Relaxed structures: amorphous Sn56Hf23Al21 oxide

A learned potential made each cell by melting and quenching, and DFT then relaxed it at 0 K.

A cell of the glass, with its volume free (Al8Hf8O68Sn20), relaxed in r2SCAN+rVV10:
104
Lattice="10.7581 0 0 0 10.7581 0 0 0 10.7581" pbc="T T T"
O 0.812 1.084 0.152
Sn 7.848 1.996 0.199
O 1.047 4.285 0.194
O 5.8 5.618 0.373
Hf 2.708 7.898 0.36
O 4.103 9.385 0.531
O 5.925 2.156 0.587
O 9.659 2.705 0.58
O 8.165 0.189 0.935
O 0.584 7.318 0.972
O 4.059 3.398 1.261
O 3.411 6.136 1.4
Sn 2.366 4.341 1.646
Al 10.022 8.556 1.665
Hf 10.649 1.399 2.055
O 8.318 8.406 2.058
Al 5.013 1.924 2.186
Sn 5.287 6.142 2.239
O 5.914 0.191 2.273
O 3.428 0.732 2.434
O 2.692 8.402 2.435
O 10.074 10.23 2.503
O 1.364 2.805 2.577
Sn 4.376 9.676 2.571
O 7.278 5.957 2.714
O 5.692 8.03 2.789
O 8.788 1.789 2.868
O 9.915 4.469 2.93
O 6.428 3.079 2.968
O 1.448 5.448 3.039
Hf 7.811 10.734 3.028
Sn 8.068 4.146 3.086
Al 1.629 7.187 3.21
O 0.081 8 3.31
Al 7.467 7.69 3.438
O 0.88 0.722 3.811
O 4.403 2.4 3.936
O 4.793 5.398 3.976
Sn 2.553 1.751 4.072
Al 0.471 4.183 4.117
O 8.153 9.204 4.395
Sn 0.011 9.62 4.488
O 6.608 0.726 4.595
O 2.156 3.741 4.727
O 4.479 9.572 4.675
O 2.233 6.976 4.932
Hf 6.079 2.646 5.058
O 10.47 2.733 5.086
O 7.539 4.284 5.057
O 7.271 7.092 5.209
Sn 3.391 5.149 5.334
O 1.762 9.718 5.435
O 10.49 5.201 5.585
O 9.803 0.028 5.773
Al 5.537 10.496 5.798
Sn 3.245 8.561 6.034
O 10.177 8.128 6.052
O 2.42 1.601 6.205
Sn 9.208 3.677 6.328
O 4.897 4.027 6.282
Sn 8.198 8.63 6.436
Sn 0.45 1.21 6.505
O 5.108 1.322 6.534
O 7.647 2.371 6.527
Hf 6.411 5.777 6.479
O 4.405 6.666 6.501
Sn 0.684 6.622 6.599
O 6.99 10.19 6.784
O 2.173 5.217 7.046
O 4.542 9.515 7.228
O 8.114 4.952 7.453
O 2.07 7.837 7.531
O 10.24 2.512 7.714
O 7.019 7.39 7.686
Sn 6.947 1.178 7.89
Hf 3.682 2.276 7.852
O 8.975 9.276 8.247
O 0.761 10.744 8.162
Hf 3.502 5.999 8.412
O 10.58 6.986 8.481
O 5.657 5.435 8.582
O 5.551 2.478 8.672
O 1.859 2.164 8.833
Sn 0.162 8.948 8.768
O 3.582 0.526 9.097
O 3.611 4.049 9.088
O 10.175 4.507 9.131
O 8.506 1.116 9.244
Al 8.467 4.813 9.152
Sn 4.725 9.623 9.316
O 6.332 10.744 9.37
O 4.295 7.625 9.481
Al 1.862 0.414 9.576
Sn 0.2 2.748 9.736
Sn 6.599 6.867 9.671
O 2.097 6.405 9.805
O 7.431 3.719 9.986
O 1.793 9.348 9.983
Sn 8.122 9.82 10.033
O 8.507 6.264 10.114
Hf 5.303 3.79 10.225
Sn 0.141 6.013 10.261
O 6.595 8.606 10.463
O 9.904 9.079 10.628

A cell of the glass, with its volume free (Al6Hf8O63Sn19), relaxed in r2SCAN+rVV10:
96
Lattice="10.571 0 0 0 10.571 0 0 0 10.571" pbc="T T T"
O 4.128 0.216 0.163
Sn 5.111 3.833 0.362
O 9.811 5.44 0.355
O 10.212 0.039 0.516
O 7.365 6.448 0.53
O 9.21 3.001 0.577
O 7.408 9.643 0.706
Sn 2.817 6.052 0.868
O 5.929 1.93 0.989
O 2.398 9.42 1.078
Sn 8.104 4.552 1.223
Sn 6.224 7.984 1.273
Sn 0.469 8.889 1.448
O 2.351 1.54 1.73
O 3.453 4.228 1.735
Hf 10.43 1.696 1.752
O 4.596 6.802 1.793
O 9.413 7.874 1.945
O 6.239 4.209 2.097
O 1.541 7.198 2.146
Hf 3.504 10.454 2.434
O 5.315 9.528 2.507
O 0.696 3.377 2.626
O 0.49 10.533 2.805
O 8.644 1.926 2.884
Sn 6.354 2.148 2.964
O 8.826 5.019 3.04
O 4.374 1.665 3.225
O 6.781 7.307 3.151
Hf 2.738 3 3.292
Hf 8.973 7.086 3.644
Hf 5.047 6.105 3.728
Al 10.4 4.382 3.812
O 3.029 6.255 3.974
Al 1.487 7.268 4.028
O 2.694 9.445 3.972
O 0.173 6.064 4.142
O 8.3 8.997 4.179
O 6.819 0.616 4.258
O 4.28 4.175 4.432
Hf 6.336 9.205 4.401
O 0.243 8.59 4.515
Al 1.034 10.384 4.52
O 1.754 1.577 4.621
O 6.947 3.116 4.601
O 1.671 4.096 4.801
Sn 8.465 1.763 4.964
O 4.894 7.767 4.966
O 9.833 3.3 5.226
O 6.43 5.605 5.25
O 9.958 0.437 5.383
O 8.95 7.102 5.83
O 4.994 10.115 5.836
Sn 2.721 5.429 5.889
Sn 3.384 8.857 5.908
Sn 5.572 3.846 5.977
O 2.047 7.299 5.952
Sn 9.282 9.134 5.963
Sn 0.979 2.78 6.215
O 1.751 9.979 6.235
O 7.259 9.239 6.458
O 4.88 2.206 6.725
Al 5.856 0.796 6.789
O 7.589 1.449 6.839
Sn 7.757 5.929 6.869
O 7.19 4.049 7.187
O 4.177 4.933 7.178
O 1.762 4.352 7.4
Al 1.107 0.012 7.699
O 1.402 1.704 7.742
O 6.256 6.662 7.839
O 3.944 8.557 7.849
O 10.027 9.907 7.803
Hf 6.037 8.545 7.987
O 9.762 3.111 8.199
O 9.128 5.775 8.339
O 5.736 0.09 8.431
Sn 7.862 2.747 8.504
Al 3.173 4.493 8.723
O 7.892 8.454 8.986
O 2.052 10.355 9.166
O 3.827 2.871 9.517
O 7.882 1.076 9.593
Hf 9.066 9.982 9.624
Sn 0.028 3.967 9.774
Sn 3.309 8.916 9.795
Sn 8.938 6.931 9.905
O 6.956 3.889 9.987
O 1.829 4.749 9.987
O 4.274 5.358 9.969
O 2.355 7.262 9.95
O 10.305 8.339 10.115
O 5.316 8.563 10.09
Sn 2.573 1.482 10.209
Sn 6.113 0.31 10.381
O 0.794 2.229 10.436

A cell of the glass, with its volume free (Al8Hf8O66Sn19), relaxed in r2SCAN+rVV10:
101
Lattice="10.8198 0 0 0 10.8198 0 0 0 10.8198" pbc="T T T"
O 9.077 2.58 0.012
O 5.461 7.001 0.1
O 3.962 9.477 0.605
O 0.454 1.752 0.659
O 4.449 1.927 0.804
O 7.22 8.886 0.812
Sn 2.395 1.896 0.907
Sn 7.939 6.987 0.856
O 8.783 10.788 0.893
O 4.986 4.663 0.974
O 0.495 4.657 1.435
O 2.6 6.246 1.557
Hf 9.636 1.604 1.789
Sn 4.638 6.457 1.887
Al 4.668 3.259 1.98
O 2.898 3.347 2.217
Al 7.537 10.27 2.164
O 5.858 10.691 2.181
O 2.538 0.493 2.37
O 9.007 6.288 2.374
O 8.825 3.366 2.511
Al 9.865 4.783 2.468
O 6.576 6.652 2.517
Hf 4.16 10.045 2.748
O 8.159 0.943 3.114
Hf 1.912 4.9 3.115
O 4.104 8.031 3.055
O 10.617 10.168 3.113
O 5.729 3.016 3.244
O 0.24 2.02 3.456
O 3.938 5.383 3.502
O 7.877 9.148 3.605
Sn 7.471 2.665 3.923
O 0.01 4.679 3.916
Sn 1.243 0.361 4.012
Hf 7.551 6.582 4.311
O 1.779 6.555 4.525
Sn 9.706 9.12 4.528
O 2.75 10.043 4.522
O 5.162 9.945 4.625
O 2.215 3.631 4.8
O 7.861 4.498 4.814
Sn 3.76 6.968 4.778
O 9.475 7.094 4.793
O 5.708 6.405 5.131
Sn 0.316 3.122 5.267
O 6.81 1.428 5.384
Sn 6.944 10.153 5.464
O 0.43 8.811 5.692
O 0.806 1.096 5.943
O 8.939 10.438 5.918
Hf 0.343 6.802 5.973
O 7.362 8.226 5.971
O 9.387 2.416 6.054
O 5.078 3.713 6.229
Al 3.297 3.839 6.158
Sn 3.833 10.168 6.241
O 3.697 1.42 6.283
O 10.581 4.805 6.43
O 3.559 5.615 6.388
O 3.791 8.156 6.388
Al 5.706 5.356 6.556
Sn 8.676 4.187 6.818
O 7.486 5.805 6.924
Sn 5.634 1.893 6.972
O 5.731 10.608 7.102
Sn 10.027 0.626 7.341
O 2.27 3.424 7.489
Al 7.821 7.5 7.515
O 9.576 7.205 7.58
O 7.111 3.085 7.714
O 1.454 7.116 7.72
O 2.506 10.378 7.841
Sn 3.46 6.856 8.014
Sn 2.498 1.605 8.143
O 5.398 6.031 8.171
O 0.42 1.762 8.558
O 8.477 0.927 8.713
O 4.527 1.873 8.725
O 9.266 3.753 8.68
O 10.143 9.773 8.689
O 7.227 8.517 8.89
O 4.126 8.564 8.947
Sn 10.73 7.563 9.143
Al 8.01 2.621 9.319
O 3.477 5.659 9.621
O 0.218 5.527 9.719
Sn 2.622 9.599 9.831
Hf 10.769 3.244 9.928
Hf 8.459 9.959 9.889
Hf 5.746 5.025 9.958
O 6.31 0.011 10.068
O 2.525 0.724 10.078
Al 5.419 1.544 10.227
O 6.458 2.992 10.157
O 2.015 3.416 10.326
O 7.574 5.583 10.343
O 1.454 8.114 10.289
Sn 5.618 8.924 10.283
O 9.352 8.03 10.548
Sn 1.886 5.416 10.76

A cell of the glass, with its volume free (Al8Hf8O68Sn20), relaxed in r2SCAN+rVV10:
104
Lattice="10.8235 0 0 0 10.8235 0 0 0 10.8235" pbc="T T T"
O 5.723 4.671 0.105
Sn 5.211 2.549 0.221
O 5.863 9.006 0.297
O 10.188 7.339 0.376
Hf 1.882 3.461 0.529
O 1.96 7.89 0.502
Sn 9.592 5.284 0.634
Al 8.572 8.031 0.649
Sn 3.835 8.739 0.56
Hf 8.473 2.091 0.815
O 2.935 5.233 0.867
O 10.081 0.808 1.055
O 8.008 6.469 1.206
O 6.442 1.647 1.612
O 8.253 4.067 1.647
O 0.519 5.053 1.6
Hf 6.522 10.408 1.646
O 3.635 2.643 1.759
O 4.359 10.43 1.796
O 8.236 9.203 1.892
Sn 2.019 6.62 2.086
O 0.969 2.592 2.159
O 1.454 10.751 2.417
O 3.71 7.833 2.455
Hf 6.916 5.457 2.61
Sn 3.133 0.822 2.885
O 8.669 1.734 2.894
Sn 10.54 0.796 3.022
O 6.632 7.65 3.036
O 6.1 3.587 3.061
O 0.792 7.537 3.218
O 4.979 5.74 3.305
Sn 4.137 3.943 3.543
O 2.408 5.182 3.493
O 6.939 10.595 3.601
Sn 0.913 3.857 3.724
Al 7.939 8.9 3.754
O 4.752 1.522 3.878
Hf 6.868 1.855 3.898
O 9.822 10.008 3.957
Hf 5.032 7.623 4.143
Al 10.69 8.502 4.242
O 9.149 7.612 4.314
O 2.639 2.872 4.406
O 0.102 2.099 4.538
O 7.508 5.412 4.518
O 10.134 4.604 4.754
O 2.602 0.474 4.923
Al 9.035 6.106 5.25
O 4.277 9.213 5.182
O 6.834 8.667 5.258
O 7.862 2.846 5.493
O 4.857 3.72 5.498
O 0.981 8.646 5.675
Sn 3.969 1.835 5.784
O 6.105 1.159 5.902
Sn 9.858 2.931 5.995
O 4.963 6.602 6.026
Sn 2.593 9.769 6.182
Hf 6.274 5.093 6.256
O 1.999 5.26 6.323
Sn 5.893 9.962 6.369
O 10.255 6.474 6.531
O 9.303 1.035 6.693
O 7.979 6.155 6.778
Sn 1.26 6.985 6.897
O 4.113 0.054 7.152
O 0.519 3.048 7.331
Hf 7.471 1.931 7.382
O 2.871 8.084 7.38
O 9.327 9.03 7.359
O 3.254 2.349 7.621
O 1.518 10.785 7.61
O 6.296 3.553 7.681
O 7.109 0.025 7.909
O 8.914 3.371 7.929
Sn 2.247 4.043 7.866
Sn 10.354 10.589 7.894
Sn 4.505 7.158 8.124
Sn 9.115 7.192 8.147
O 5.671 8.785 8.051
O 6.075 5.926 8.284
O 3.414 5.483 8.625
O 0.392 7.235 8.736
Al 10.398 3.079 8.948
Sn 3.177 0.654 8.991
O 10.254 1.288 9.242
Sn 7.084 4.559 9.318
O 1.073 4.039 9.522
O 8.801 5.595 9.507
Sn 6.753 9.761 9.498
O 8.143 8.297 9.726
O 3.132 9.672 9.777
O 4.974 0.941 9.866
O 0.158 9.761 9.857
O 7.173 2.665 10.019
O 3.631 3.449 10.115
O 4.382 7.101 10.195
Al 0.628 8.122 10.247
Al 4.071 5.313 10.342
O 1.871 1.431 10.448
Al 0.356 0.514 10.588
O 9.84 3.358 10.663
O 7.659 0.174 10.818

A cell of the glass, with its volume free (Al6Hf8O63Sn19), relaxed in r2SCAN+rVV10:
96
Lattice="10.6813 0 0 0 10.6813 0 0 0 10.6813" pbc="T T T"
Hf 6.996 3.455 0.112
O 2.009 5.052 0.12
O 7.861 1.762 0.248
O 5.515 5.233 0.193
Hf 3.648 3.797 0.388
Sn 4.806 9.642 0.362
Sn 9.45 0.654 0.573
O 2.684 2.182 0.636
O 5.131 7.727 0.61
O 9.753 8.089 0.608
O 0.521 10.15 0.895
O 5.31 2.707 1.067
O 3.092 10.128 1.223
O 1.688 7.732 1.265
O 10.188 5.509 1.405
O 6.08 10.504 1.535
O 7.647 4.352 1.738
O 7.83 6.981 1.734
Sn 1.485 5.761 1.902
Hf 5.988 6.443 2.034
O 3.34 4.721 2.167
O 9.661 1.914 2.306
O 8.718 10.273 2.307
Sn 9.441 3.932 2.478
Sn 9.091 8.322 2.5
Sn 5.543 1.376 2.574
Sn 1.604 9.531 2.583
O 0.667 3.898 3.09
O 1.513 0.745 3.205
O 5.389 7.93 3.169
O 5.555 5.099 3.447
Al 8.615 0.893 3.54
O 7.231 2.022 3.453
O 0.134 8.428 3.457
O 2.129 6.099 3.763
O 4.848 2.676 3.971
O 4.693 0.108 4.102
O 8.609 4.548 4.197
Hf 3.655 4.769 4.174
O 2.563 8.789 4.218
Hf 0.81 2.217 4.339
O 8.284 7.852 4.326
Hf 6.722 3.794 4.584
Sn 4.475 8.805 4.678
O 9.606 1.616 4.821
O 2.614 3.173 4.841
O 7.886 10.568 5.006
Sn 3.675 1.455 5.253
O 10.677 6.015 5.325
Sn 1.663 7.201 5.339
O 3.938 6.8 5.376
O 6.908 5.736 5.546
Sn 8.768 6.259 5.52
Al 7.611 8.941 5.552
O 1.86 0.85 5.733
O 4.916 4.396 5.835
O 5.978 8.319 5.968
Al 5.482 6.478 6.187
O 7.367 2.965 6.318
O 0.392 3.102 6.276
Sn 8.557 1.221 6.536
O 1.044 8.468 6.636
O 3.773 9.924 6.588
Al 0.289 4.796 6.754
O 1.88 5.73 6.846
O 8.47 8.21 6.914
O 4.696 1.8 6.998
O 9.151 5.104 7.138
O 10.326 0.385 7.262
Hf 1.472 10.231 7.282
O 7.112 0.004 7.56
Sn 4.923 3.752 7.681
O 5.61 5.83 7.822
Sn 5.092 10.622 7.894
Al 8.133 3.917 8.002
O 9.005 2.392 8.147
Sn 0.337 2.322 8.246
O 2.074 1.301 8.425
O 0.604 4.29 8.522
O 6.513 3.397 8.747
Sn 7.886 9.013 8.663
Hf 1.975 5.829 8.918
O 3.525 4.122 8.99
O 5.799 8.98 9.04
O 3.493 7.076 9.105
O 1.561 9.543 9.328
Sn 5.415 6.822 9.515
O 0.326 6.953 9.505
O 7.586 7.199 9.533
O 4.251 0.319 9.661
O 8.47 4.606 9.746
O 9.069 10.062 9.729
O 0.175 1.656 10.191
Sn 2.001 0.606 10.399
Sn 9.21 6.324 10.461
Al 0.687 8.48 10.55

A cell of the glass, with its volume free (Al8Hf8O66Sn19), relaxed in r2SCAN+rVV10:
101
Lattice="10.7495 0 0 0 10.7495 0 0 0 10.7495" pbc="T T T"
O 4.237 1.043 0.028
O 1.917 2.273 0.155
O 6.358 3.35 0.216
Al 3.358 7.815 0.185
O 7.111 6.416 0.528
O 3.794 3.968 0.674
Sn 5.563 5.174 0.72
O 9.063 9.119 0.657
O 5.523 9.319 0.818
O 9.76 1.186 0.91
Sn 8.007 2.459 0.998
O 9.906 6.407 1.056
O 1.764 7.835 1.059
O 4.236 6.711 1.358
O 1.227 4.927 1.456
O 1.586 10.553 1.463
Al 2.256 3.467 1.56
Al 0.378 1.014 1.981
O 9.085 3.556 2.213
O 1.236 2.353 2.639
O 7.561 10.391 2.567
O 5.789 4.945 2.686
Sn 5.773 8.925 2.718
Hf 1.623 8.901 2.776
Sn 9.054 9.134 2.765
Hf 0.16 5.934 2.943
O 7.542 7.794 2.936
O 6.664 2.022 2.981
O 3.659 9.173 3.043
O 3.12 4.071 3.13
O 10.58 7.947 3.166
O 10.592 10.544 3.173
Hf 3.832 6.027 3.358
O 1.997 6.772 3.57
Sn 5.416 3.248 3.926
O 3.625 1.693 4.022
O 9.148 5.745 3.987
O 5.343 7.284 3.979
Sn 7.11 6.138 4.092
Sn 9.144 3.618 4.167
O 5.648 10.279 4.231
Sn 7.459 0.617 4.313
O 0.371 4.246 4.308
Hf 1.974 2.898 4.499
O 7.27 4.165 4.647
O 9.131 1.701 4.695
O 1.749 9.821 4.668
Sn 3.666 10.545 4.653
O 4.723 4.909 4.902
O 8.92 9.768 4.88
Al 0.015 10.646 5.002
O 1.013 1.4 5.453
O 5.366 2.55 5.829
O 7.581 6.875 5.98
O 2.785 3.718 6.209
O 7.172 0.213 6.279
Al 4.618 4.159 6.579
O 4.142 10.715 6.61
O 9.708 8.072 6.756
Hf 7.958 9.154 6.782
O 10.707 10.316 6.816
O 0.524 6.195 6.875
O 5.949 8.563 6.98
Sn 9.238 6.173 7.144
O 6.3 4.719 7.153
O 4.069 5.882 7.181
Sn 5.73 1.198 7.314
O 0.27 3.141 7.331
Sn 0.761 1.231 7.546
Sn 1.522 4.649 7.505
O 2.375 8.649 7.468
Sn 6.04 6.645 7.565
O 8.807 4.355 7.751
Hf 0.508 8.64 7.988
Sn 4.188 9.201 8.078
O 7.305 2.01 8.202
O 4.875 2.833 8.267
O 2.477 1.178 8.571
O 7.851 6.808 8.585
O 8.501 9.526 8.686
O 5.536 10.535 8.826
O 10.036 1.566 8.915
Al 9.914 3.398 8.862
Hf 6.984 3.765 8.869
O 2.879 4.352 8.883
Al 3.829 5.887 8.928
O 4.782 7.513 9.076
O 0.348 4.674 9.326
O 10.424 7.328 9.362
O 5.363 5.159 9.482
O 0.515 10.094 9.505
Sn 3.642 2.749 9.83
O 2.53 6.68 9.781
O 3.279 9.341 10.003
Sn 9.237 0.033 10.053
O 8.677 3.519 10.118
Sn 2.241 0.228 10.399
Hf 8.598 7.353 10.512
Al 5.713 0.034 10.597
Sn 0.803 6.136 10.63
O 7.36 0.759 10.745
